Relaxed structures from a DFT study of Ti on Se's site in free-standing monolayer 2H-WSe2

They can include metastable forms and reference structures, such as a clean host or a free molecule. Learned potentials proposed many of the starting structures, and made any amorphous part.

A slab (Se71TiW36, charge -2), relaxed in HSE06:
108
Lattice="19.7233 0 0 -9.8616 17.0809 0 0 0 19" pbc="T T F"
Se 0 1.83 7.628
Se -0.001 7.716 7.72
Se 3.347 1.864 7.763
Se 16.377 1.865 7.765
Se -8.179 16.086 7.801
Se 8.178 16.087 7.802
Se 6.581 1.905 7.899
Se 9.862 1.904 7.917
Se 13.142 1.905 7.899
Se 8.215 4.748 7.923
Se 11.508 4.749 7.923
Se -1.565 4.772 7.863
Se 1.566 4.772 7.86
Se 4.91 4.755 7.886
Se 14.813 4.755 7.886
Se -3.262 7.585 7.916
Se 3.262 7.585 7.916
Se 6.556 7.592 7.936
Se 9.862 7.59 7.936
Se 13.167 7.592 7.936
Se -4.926 10.433 7.926
Se -1.644 10.444 7.934
Se 1.644 10.443 7.935
Se 4.926 10.433 7.926
Se 8.214 10.428 7.933
Se 11.509 10.428 7.933
Se -6.571 13.267 7.908
Se -3.278 13.28 7.912
Se 0 13.289 7.915
Se 3.278 13.28 7.911
Se 6.571 13.267 7.908
Se 9.862 13.267 7.899
Se -4.899 16.11 7.87
Se -1.633 16.131 7.909
Se 1.633 16.131 7.909
Se 4.899 16.11 7.87
W 0.001 0.043 9.381
W 1.587 2.711 9.364
W 18.137 2.71 9.366
W 3.292 0.011 9.47
W 16.431 0.012 9.471
W 4.894 2.845 9.521
W 14.829 2.845 9.521
W -3.247 5.653 9.536
W 3.246 5.652 9.536
W 0.002 5.987 9.508
W -8.225 14.245 9.537
W 8.225 14.246 9.537
W 6.572 0 9.551
W 9.862 0.007 9.575
W 13.151 0 9.551
W 8.213 2.846 9.575
W 11.51 2.846 9.576
W 6.553 5.68 9.576
W 9.862 5.691 9.59
W 13.171 5.68 9.576
W -4.904 8.544 9.588
W -1.551 8.508 9.566
W 1.549 8.507 9.566
W 4.904 8.544 9.588
W 8.212 8.533 9.595
W 11.511 8.533 9.595
W -6.57 11.386 9.587
W -3.298 11.399 9.586
W 0 11.407 9.583
W 3.298 11.4 9.586
W 6.57 11.386 9.587
W 9.862 11.389 9.584
W -4.928 14.235 9.558
W -1.641 14.238 9.577
W 1.641 14.238 9.577
W 4.927 14.236 9.559
Se 3.175 1.881 11.144
Se 16.547 1.881 11.145
Se -1.495 4.624 11.089
Se 1.494 4.622 11.089
Se -8.257 16.233 11.141
Se 8.257 16.234 11.14
Ti 0.005 1.9 11.213
Se 6.529 1.902 11.205
Se 9.862 1.901 11.237
Se 13.194 1.902 11.205
Se 4.875 4.722 11.209
Se 8.202 4.738 11.24
Se 11.521 4.738 11.24
Se 14.848 4.722 11.21
Se -3.238 7.545 11.219
Se 3.237 7.545 11.218
Se 6.546 7.577 11.24
Se 13.177 7.577 11.24
Se -1.641 10.427 11.225
Se 1.641 10.426 11.225
Se 8.215 10.441 11.247
Se 11.508 10.441 11.248
Se -6.588 13.314 11.22
Se -3.294 13.3 11.238
Se 0 13.296 11.245
Se 3.294 13.301 11.239
Se 6.588 13.315 11.22
Se 9.862 13.316 11.215
Se -1.654 16.143 11.229
Se 1.654 16.144 11.229
Se -4.964 16.154 11.184
Se 4.964 16.154 11.184
Se 9.862 7.585 11.253
Se -4.924 10.436 11.251
Se 4.924 10.437 11.251
Se -0.001 7.647 11.372

A slab (Se71TiW36, charge +2), relaxed in rev-vdW-DF2:
108
Lattice="19.8263 0 0 -9.9132 17.1701 0 0 0 19" pbc="T T F"
Se 0.013 1.901 7.652
Se 3.337 1.887 7.821
Se 1.665 4.832 7.781
Se -8.228 16.199 7.822
Se 8.214 16.175 7.781
Se 6.613 1.921 7.912
Se 9.918 1.915 7.929
Se 13.219 1.916 7.906
Se 16.54 1.929 7.852
Se -1.661 4.743 7.853
Se 4.975 4.773 7.887
Se 8.271 4.771 7.925
Se 11.57 4.772 7.928
Se 14.87 4.77 7.913
Se -3.311 7.626 7.907
Se 3.316 7.64 7.9
Se 6.619 7.634 7.917
Se 9.921 7.627 7.93
Se 13.218 7.627 7.928
Se -0.008 7.653 7.886
Se -4.96 10.485 7.929
Se -1.663 10.498 7.913
Se 1.65 10.503 7.902
Se 4.96 10.491 7.914
Se 8.264 10.483 7.917
Se 11.569 10.484 7.926
Se -6.618 13.345 7.913
Se 6.607 13.34 7.899
Se 9.92 13.337 7.888
Se -3.311 13.354 7.922
Se -0.006 13.358 7.918
Se 3.294 13.351 7.902
Se -4.939 16.206 7.891
Se -1.655 16.222 7.922
Se 1.642 16.223 7.913
Se 4.934 16.212 7.885
W 19.785 0.05 9.391
W 1.59 2.872 9.39
W 3.299 0.004 9.53
W 16.562 0.008 9.511
W -1.503 2.775 9.479
W 0.013 5.685 9.511
W 6.59 0.011 9.594
W 9.91 0.004 9.605
W 13.219 0.009 9.585
W 14.901 2.849 9.575
W 4.926 2.874 9.562
W 8.258 2.865 9.608
W 11.58 2.864 9.609
W -3.277 5.703 9.575
W 3.292 5.692 9.551
W 6.607 5.724 9.597
W 9.918 5.721 9.614
W 13.226 5.718 9.608
W -1.659 8.579 9.585
W 1.653 8.588 9.575
W 4.959 8.58 9.595
W 8.266 8.582 9.608
W 11.57 8.582 9.615
W 14.875 8.571 9.61
W -3.31 11.447 9.606
W -0.003 11.443 9.595
W 3.303 11.448 9.592
W 6.615 11.447 9.595
W 9.912 11.448 9.598
W 13.213 11.448 9.609
W -4.976 14.319 9.594
W -1.659 14.312 9.602
W 1.654 14.313 9.595
W 4.954 14.306 9.575
W 8.281 14.335 9.551
W 11.54 14.329 9.563
Se 3.195 1.904 11.232
Se 16.646 1.891 11.203
Se -1.576 4.67 11.203
Se 1.597 4.685 11.198
Se 0.004 7.587 11.23
Se 4.997 16.235 11.229
Se -8.313 16.315 11.233
Se 8.306 16.306 11.197
Ti 0.516 1.613 11.348
Se 6.571 1.922 11.269
Se 9.918 1.91 11.289
Se 13.254 1.905 11.277
Se 14.905 4.749 11.267
Se 4.934 4.767 11.258
Se 8.254 4.771 11.291
Se 11.577 4.767 11.297
Se -3.284 7.601 11.277
Se 3.289 7.6 11.251
Se 6.604 7.63 11.285
Se 9.916 7.63 11.298
Se 13.226 7.622 11.297
Se -4.957 10.488 11.289
Se -1.651 10.482 11.279
Se 1.651 10.485 11.273
Se 4.955 10.494 11.276
Se 8.26 10.498 11.285
Se 11.561 10.498 11.291
Se -6.64 13.38 11.27
Se -3.319 13.363 11.282
Se 0.001 13.354 11.278
Se 3.311 13.36 11.273
Se 6.627 13.384 11.251
Se 9.904 13.375 11.258
Se -4.987 16.234 11.263
Se -1.667 16.225 11.282
Se 1.662 16.221 11.278

A slab (Se71TiW36, charge +1, net moment 1 μB), relaxed in rev-vdW-DF2:
108
Lattice="19.8263 0 0 -9.9132 17.1701 0 0 0 19" pbc="T T F"
Se 0.009 1.903 7.67
Se 3.342 1.887 7.816
Se 1.656 4.837 7.786
Se -8.225 16.194 7.817
Se 8.205 16.18 7.786
Se 6.613 1.918 7.917
Se 9.919 1.914 7.934
Se 13.225 1.917 7.918
Se 16.541 1.924 7.865
Se -1.657 4.745 7.865
Se 4.97 4.772 7.891
Se 8.271 4.77 7.929
Se 11.573 4.769 7.937
Se 14.873 4.768 7.921
Se -3.309 7.621 7.919
Se 3.314 7.641 7.899
Se 6.617 7.632 7.92
Se 9.922 7.626 7.934
Se 13.221 7.625 7.937
Se -0.01 7.655 7.887
Se -4.959 10.485 7.935
Se -1.662 10.498 7.921
Se 1.649 10.503 7.909
Se 4.958 10.492 7.916
Se 8.265 10.485 7.92
Se 11.571 10.484 7.929
Se -6.616 13.346 7.918
Se 6.604 13.342 7.899
Se 9.918 13.341 7.891
Se -3.309 13.352 7.926
Se -0.008 13.359 7.923
Se 3.294 13.353 7.909
Se -4.939 16.206 7.898
Se -1.653 16.222 7.926
Se 1.642 16.222 7.921
Se 4.931 16.213 7.887
W 19.797 0.038 9.391
W 1.606 2.869 9.39
W 3.29 0.008 9.528
W 16.545 0.003 9.52
W -1.512 2.78 9.499
W 0.009 5.702 9.52
W 6.595 0.008 9.597
W 9.911 0.004 9.611
W 13.221 0.006 9.591
W 4.923 2.869 9.565
W 8.257 2.865 9.612
W 11.579 2.861 9.616
W 14.906 2.853 9.586
W -3.279 5.697 9.586
W 3.291 5.701 9.551
W 6.606 5.722 9.598
W 9.918 5.721 9.618
W 13.229 5.717 9.616
W -4.949 8.574 9.616
W -1.655 8.579 9.592
W 1.651 8.584 9.578
W 4.957 8.582 9.596
W 8.265 8.583 9.609
W 11.57 8.582 9.618
W -3.309 11.447 9.611
W -0.003 11.446 9.6
W 3.303 11.447 9.594
W 6.612 11.448 9.596
W 13.213 11.449 9.612
W 9.913 11.45 9.598
W -4.971 14.316 9.597
W -1.66 14.313 9.607
W 1.652 14.312 9.6
W 4.957 14.31 9.577
W 8.274 14.331 9.551
W 11.542 14.334 9.565
Se 3.193 1.906 11.231
Se 16.644 1.887 11.217
Se -1.573 4.674 11.217
Se 1.598 4.689 11.192
Se 0.005 7.594 11.24
Se 4.991 16.231 11.24
Se -8.316 16.314 11.231
Se 8.304 16.303 11.192
Ti 0.466 1.64 11.33
Se 6.569 1.92 11.271
Se 9.915 1.91 11.294
Se 13.256 1.904 11.281
Se 14.905 4.749 11.278
Se 4.93 4.767 11.256
Se 8.253 4.771 11.292
Se 11.576 4.765 11.3
Se -3.282 7.6 11.281
Se 3.29 7.602 11.253
Se 6.602 7.629 11.283
Se 9.913 7.631 11.298
Se 13.227 7.624 11.3
Se -4.957 10.49 11.294
Se -1.65 10.483 11.282
Se 1.652 10.483 11.273
Se 4.956 10.493 11.276
Se 8.26 10.5 11.283
Se 11.56 10.5 11.292
Se -6.639 13.382 11.271
Se -3.318 13.362 11.286
Se 0 13.355 11.282
Se 3.313 13.359 11.273
Se 6.627 13.382 11.253
Se 9.902 13.379 11.256
Se -4.992 16.237 11.258
Se -1.666 16.225 11.286
Se 1.661 16.219 11.282

A slab (Se71TiW36), relaxed in rev-vdW-DF2:
108
Lattice="19.8263 0 0 -9.9132 17.1701 0 0 0 19" pbc="T T F"
Se 0 1.908 7.687
Se 3.338 1.888 7.835
Se 16.489 1.888 7.835
Se -1.651 4.808 7.835
Se 1.651 4.808 7.835
Se -8.227 16.198 7.835
Se 8.226 16.198 7.834
Se 6.613 1.912 7.929
Se 9.913 1.912 7.947
Se 13.213 1.912 7.928
Se 4.959 4.771 7.92
Se 8.262 4.77 7.947
Se 11.564 4.771 7.947
Se 14.868 4.771 7.92
Se -3.311 7.633 7.928
Se 3.311 7.633 7.928
Se 6.61 7.632 7.947
Se 13.216 7.632 7.947
Se 0 7.662 7.904
Se -4.96 10.491 7.947
Se -1.656 10.5 7.935
Se 1.655 10.5 7.935
Se 4.96 10.491 7.946
Se 8.261 10.491 7.947
Se 11.565 10.491 7.947
Se -6.61 13.348 7.928
Se -3.3 13.348 7.936
Se 3.3 13.348 7.935
Se 6.61 13.348 7.928
Se 0 13.355 7.94
Se 9.913 13.352 7.919
Se -4.93 16.201 7.904
Se -1.645 16.216 7.936
Se 1.644 16.216 7.935
Se 4.93 16.201 7.904
Se 9.913 7.631 7.953
W 0 0.073 9.442
W -1.587 2.825 9.444
W 1.588 2.824 9.443
W 3.299 0.004 9.534
W 16.528 0.004 9.533
W 0 5.717 9.533
W 6.606 0.001 9.604
W 9.913 0.001 9.623
W 13.22 0.001 9.604
W 4.926 2.855 9.582
W 8.254 2.861 9.625
W 11.573 2.861 9.625
W 14.901 2.855 9.581
W -3.283 5.7 9.581
W 3.283 5.7 9.581
W 6.601 5.719 9.621
W 9.913 5.722 9.632
W 13.226 5.719 9.621
W -4.952 8.579 9.624
W -1.652 8.582 9.604
W 1.652 8.582 9.604
W 4.952 8.579 9.624
W 8.26 8.586 9.632
W 11.567 8.586 9.632
W -3.305 11.447 9.623
W 0 11.445 9.619
W 3.305 11.447 9.622
W -6.611 11.454 9.625
W 6.611 11.454 9.624
W 9.913 11.456 9.62
W -8.27 14.339 9.581
W -4.959 14.31 9.604
W -1.654 14.31 9.62
W 1.654 14.309 9.619
W 4.959 14.31 9.604
W 8.27 14.339 9.581
Se 3.189 1.896 11.22
Se 16.637 1.896 11.219
Se -1.584 4.676 11.219
Se 1.584 4.676 11.218
Se -8.308 16.322 11.219
Se 8.308 16.321 11.219
Ti 0.001 1.906 11.3
Se 6.57 1.909 11.284
Se 9.913 1.908 11.304
Se 13.256 1.909 11.284
Se 4.924 4.751 11.275
Se 8.251 4.766 11.307
Se 11.576 4.766 11.307
Se 14.902 4.751 11.275
Se -3.286 7.597 11.284
Se 0 7.597 11.259
Se 3.286 7.597 11.284
Se 6.6 7.624 11.307
Se 9.913 7.631 11.313
Se 13.226 7.624 11.307
Se -4.957 10.493 11.304
Se -1.651 10.482 11.298
Se 1.651 10.482 11.297
Se 4.957 10.493 11.304
Se 8.263 10.504 11.307
Se 11.564 10.504 11.307
Se -6.629 13.387 11.284
Se -3.313 13.361 11.298
Se 0 13.355 11.299
Se 3.313 13.361 11.297
Se 6.629 13.387 11.283
Se 9.913 13.392 11.275
Se -4.987 16.234 11.26
Se -1.662 16.221 11.298
Se 1.662 16.221 11.298
Se 4.987 16.234 11.259

A slab (Se71TiW36, charge -1, net moment 1 μB), relaxed in rev-vdW-DF2:
108
Lattice="19.8263 0 0 -9.9132 17.1701 0 0 0 19" pbc="T T F"
Se -0.006 1.9 7.681
Se 3.33 1.889 7.831
Se 16.489 1.892 7.825
Se -1.648 4.81 7.826
Se 1.645 4.801 7.834
Se -8.225 16.195 7.822
Se 8.23 16.193 7.823
Se 6.611 1.911 7.915
Se 9.913 1.913 7.931
Se 13.211 1.912 7.916
Se 4.958 4.771 7.908
Se 8.262 4.769 7.936
Se 11.564 4.77 7.937
Se 14.869 4.771 7.908
Se -3.308 7.632 7.919
Se 3.307 7.63 7.917
Se 6.608 7.633 7.937
Se 9.913 7.631 7.945
Se 13.219 7.633 7.94
Se 0 7.678 7.871
Se -4.956 10.492 7.939
Se -1.653 10.499 7.922
Se 1.654 10.501 7.923
Se 4.959 10.49 7.934
Se 8.261 10.49 7.938
Se 11.567 10.491 7.94
Se -6.609 13.348 7.917
Se -3.3 13.35 7.921
Se 3.301 13.349 7.923
Se 6.608 13.346 7.916
Se 0.001 13.355 7.927
Se 9.913 13.351 7.907
Se -4.923 16.197 7.878
Se -1.643 16.214 7.922
Se 1.645 16.216 7.923
Se 4.937 16.204 7.895
W -0.001 0.066 9.43
W -1.587 2.823 9.434
W 1.568 2.811 9.447
W 16.535 0.008 9.525
W 0.001 5.758 9.524
W -6.593 17.164 9.522
W 9.915 0.005 9.608
W 13.219 0.002 9.592
W 4.926 2.853 9.566
W 8.255 2.856 9.611
W 11.57 2.859 9.612
W 14.896 2.855 9.568
W -3.282 5.701 9.569
W 3.281 5.699 9.567
W 6.602 5.719 9.609
W 9.912 5.721 9.622
W 13.227 5.718 9.61
W -4.947 8.579 9.616
W -1.643 8.583 9.591
W 1.644 8.583 9.59
W 4.948 8.581 9.613
W 8.259 8.584 9.622
W 11.567 8.585 9.623
W -0.001 11.446 9.607
W 3.306 11.449 9.61
W -6.61 11.456 9.615
W -3.298 11.451 9.612
W 6.61 11.453 9.613
W 9.914 11.458 9.61
W -8.269 14.336 9.568
W -4.955 14.315 9.591
W -1.654 14.307 9.606
W 1.654 14.308 9.606
W 4.958 14.309 9.592
W 8.268 14.332 9.568
W -3.308 17.167 9.588
Se 3.179 1.89 11.201
Se 16.641 1.902 11.206
Se -1.572 4.677 11.201
Se 1.568 4.671 11.199
Se 4.989 16.235 11.245
Se -8.303 16.324 11.204
Se 8.314 16.317 11.207
Ti -0.034 1.878 11.319
Se 6.568 1.906 11.268
Se 9.913 1.908 11.292
Se 13.254 1.908 11.271
Se 4.92 4.748 11.262
Se 8.25 4.762 11.294
Se 11.575 4.763 11.295
Se 14.905 4.751 11.264
Se -3.28 7.597 11.272
Se 0.002 7.613 11.263
Se 3.281 7.595 11.269
Se 6.596 7.624 11.295
Se 9.913 7.63 11.302
Se 13.229 7.624 11.296
Se -4.952 10.495 11.291
Se -1.649 10.482 11.286
Se 1.651 10.483 11.283
Se 4.955 10.493 11.292
Se 8.261 10.503 11.295
Se 11.565 10.505 11.295
Se -6.626 13.391 11.272
Se -3.312 13.363 11.287
Se 0 13.355 11.286
Se 3.313 13.361 11.285
Se 6.626 13.386 11.272
Se 9.914 13.393 11.264
Se -4.977 16.231 11.254
Se -1.661 16.221 11.281
Se 1.661 16.221 11.283

A slab (Se71TiW36, charge -2), relaxed in r2SCAN+rVV10:
108
Lattice="19.7951 0 0 -9.8975 17.143 0 0 0 19" pbc="T T F"
Se 0 1.858 7.655
Se 3.353 1.88 7.805
Se 16.442 1.879 7.804
Se 0 7.721 7.799
Se -8.209 16.152 7.83
Se 8.21 16.152 7.83
Se 6.606 1.91 7.932
Se 9.898 1.911 7.949
Se 13.189 1.91 7.932
Se -1.599 4.787 7.877
Se 1.6 4.787 7.877
Se 4.941 4.769 7.919
Se 14.854 4.769 7.919
Se -3.287 7.611 7.939
Se 3.287 7.612 7.939
Se -6.593 13.318 7.935
Se -3.292 13.329 7.939
Se 0 13.335 7.947
Se 3.292 13.329 7.939
Se 6.594 13.318 7.935
Se 9.898 13.321 7.923
Se -4.92 16.173 7.905
Se -1.639 16.188 7.945
Se 1.639 16.188 7.944
Se 4.92 16.173 7.904
Se 8.249 4.762 7.956
Se 11.546 4.762 7.956
Se 6.586 7.62 7.964
Se 9.898 7.616 7.967
Se 13.209 7.62 7.964
Se -4.942 10.472 7.959
Se -1.648 10.481 7.953
Se 1.648 10.481 7.953
Se 4.942 10.472 7.96
Se 8.245 10.469 7.963
Se 11.55 10.468 7.963
W 0 0.061 9.411
W -1.584 2.74 9.408
W 1.583 2.74 9.408
W 3.298 0.018 9.508
W 16.498 0.018 9.507
W 0 5.923 9.534
W 6.597 0.002 9.589
W 9.898 0.012 9.612
W 13.199 0.002 9.589
W 4.913 2.852 9.558
W 8.245 2.853 9.614
W 11.55 2.852 9.614
W 14.882 2.851 9.558
W -3.266 5.677 9.567
W 3.267 5.678 9.567
W 6.586 5.707 9.611
W 9.898 5.714 9.627
W 13.21 5.707 9.611
W -1.589 8.548 9.595
W 1.589 8.547 9.595
W -4.923 8.565 9.62
W 4.924 8.565 9.62
W 8.244 8.564 9.628
W 11.551 8.564 9.628
W -6.596 11.433 9.619
W -3.298 11.443 9.617
W 0 11.439 9.613
W 3.298 11.443 9.617
W 6.596 11.433 9.619
W 9.898 11.441 9.614
W -8.256 14.3 9.567
W -4.945 14.285 9.592
W -1.651 14.281 9.611
W 1.651 14.282 9.611
W 4.945 14.285 9.592
W 8.257 14.3 9.567
Se -1.523 4.642 11.137
Se 1.524 4.643 11.138
Se 3.179 1.892 11.185
Se 6.553 1.907 11.249
Se 13.242 1.906 11.249
Se 16.617 1.892 11.185
Se 4.902 4.74 11.246
Se 14.894 4.739 11.246
Se -4.984 16.213 11.222
Se 4.985 16.213 11.222
Se -8.294 16.294 11.177
Se 8.295 16.295 11.177
Ti -0.001 1.873 11.261
Se 9.898 1.907 11.281
Se 8.236 4.753 11.282
Se 11.56 4.753 11.282
Se -3.259 7.571 11.255
Se 3.259 7.571 11.256
Se 6.574 7.608 11.28
Se 9.898 7.615 11.292
Se 13.221 7.608 11.28
Se 0 7.653 11.345
Se -4.94 10.475 11.281
Se -1.645 10.462 11.266
Se 1.646 10.462 11.266
Se 4.94 10.475 11.28
Se 8.246 10.484 11.282
Se 11.549 10.483 11.282
Se -3.308 13.346 11.278
Se 0 13.337 11.279
Se 3.308 13.346 11.278
Se -6.613 13.365 11.256
Se 6.614 13.366 11.256
Se 9.898 13.37 11.25
Se -1.66 16.197 11.267
Se 1.66 16.197 11.267

A slab (Se71TiW36, charge -2), relaxed in rev-vdW-DF2:
108
Lattice="19.8263 0 0 -9.9132 17.1701 0 0 0 19" pbc="T T F"
Se 0 1.871 7.643
Se 3.354 1.887 7.789
Se 16.472 1.887 7.789
Se -1.607 4.801 7.848
Se 1.607 4.801 7.848
Se 0 7.726 7.768
Se -8.226 16.182 7.808
Se 8.226 16.182 7.808
Se 6.615 1.913 7.908
Se 9.913 1.916 7.922
Se 13.212 1.913 7.908
Se 4.949 4.777 7.896
Se 8.263 4.768 7.93
Se 11.563 4.768 7.93
Se 14.878 4.777 7.896
Se -3.293 7.625 7.912
Se 3.292 7.625 7.912
Se 6.595 7.632 7.939
Se 9.913 7.629 7.941
Se 13.231 7.632 7.939
Se -4.952 10.49 7.931
Se -1.65 10.493 7.925
Se 1.65 10.493 7.925
Se 4.952 10.491 7.932
Se 8.258 10.487 7.937
Se 11.568 10.487 7.936
Se -6.604 13.342 7.909
Se 6.604 13.342 7.909
Se 9.913 13.348 7.897
Se -3.299 13.35 7.913
Se 0 13.354 7.921
Se 3.299 13.351 7.913
Se -4.93 16.201 7.881
Se -1.642 16.214 7.92
Se 1.642 16.214 7.92
Se 4.93 16.202 7.881
W 0 0.063 9.411
W -1.585 2.763 9.411
W 1.584 2.763 9.411
W 3.301 0.016 9.505
W 16.526 0.016 9.504
W 0 5.921 9.525
W 6.606 0.002 9.582
W 9.913 0.015 9.604
W 13.22 0.002 9.582
W 4.923 2.858 9.554
W 8.258 2.857 9.606
W 11.569 2.857 9.606
W 14.903 2.858 9.553
W -3.271 5.692 9.559
W 3.271 5.692 9.559
W 6.596 5.714 9.603
W 9.913 5.723 9.618
W 13.23 5.713 9.603
W -4.931 8.585 9.611
W -1.589 8.554 9.585
W 1.589 8.554 9.585
W 4.931 8.585 9.611
W 8.257 8.579 9.619
W 11.569 8.579 9.619
W -6.607 11.453 9.609
W -3.305 11.458 9.607
W 0 11.454 9.603
W 3.304 11.458 9.607
W 6.607 11.453 9.609
W 9.913 11.463 9.604
W -8.268 14.326 9.559
W -4.955 14.311 9.584
W -1.653 14.304 9.601
W 1.653 14.304 9.601
W 4.955 14.312 9.584
W 8.269 14.327 9.559
Se 3.184 1.898 11.198
Se 16.642 1.898 11.198
Se -1.531 4.663 11.156
Se 1.531 4.663 11.156
Se -4.992 16.239 11.233
Se 4.992 16.239 11.233
Se -8.308 16.318 11.192
Se 8.308 16.318 11.192
Ti -0.001 1.884 11.267
Se 6.564 1.909 11.259
Se 9.913 1.911 11.291
Se 13.262 1.909 11.259
Se 14.918 4.75 11.256
Se 4.909 4.75 11.255
Se 8.25 4.761 11.291
Se 11.576 4.761 11.291
Se -3.265 7.587 11.265
Se 3.265 7.587 11.265
Se 6.584 7.621 11.286
Se 9.913 7.629 11.299
Se 13.242 7.621 11.286
Se -4.95 10.494 11.289
Se -1.647 10.474 11.273
Se 1.647 10.474 11.273
Se 4.949 10.495 11.289
Se 8.26 10.502 11.288
Se 11.566 10.502 11.288
Se -6.624 13.387 11.265
Se -3.314 13.366 11.284
Se 0 13.356 11.285
Se 3.314 13.366 11.284
Se 6.624 13.387 11.265
Se 9.913 13.394 11.259
Se -1.662 16.222 11.274
Se 1.662 16.222 11.275
Se 0 7.66 11.357
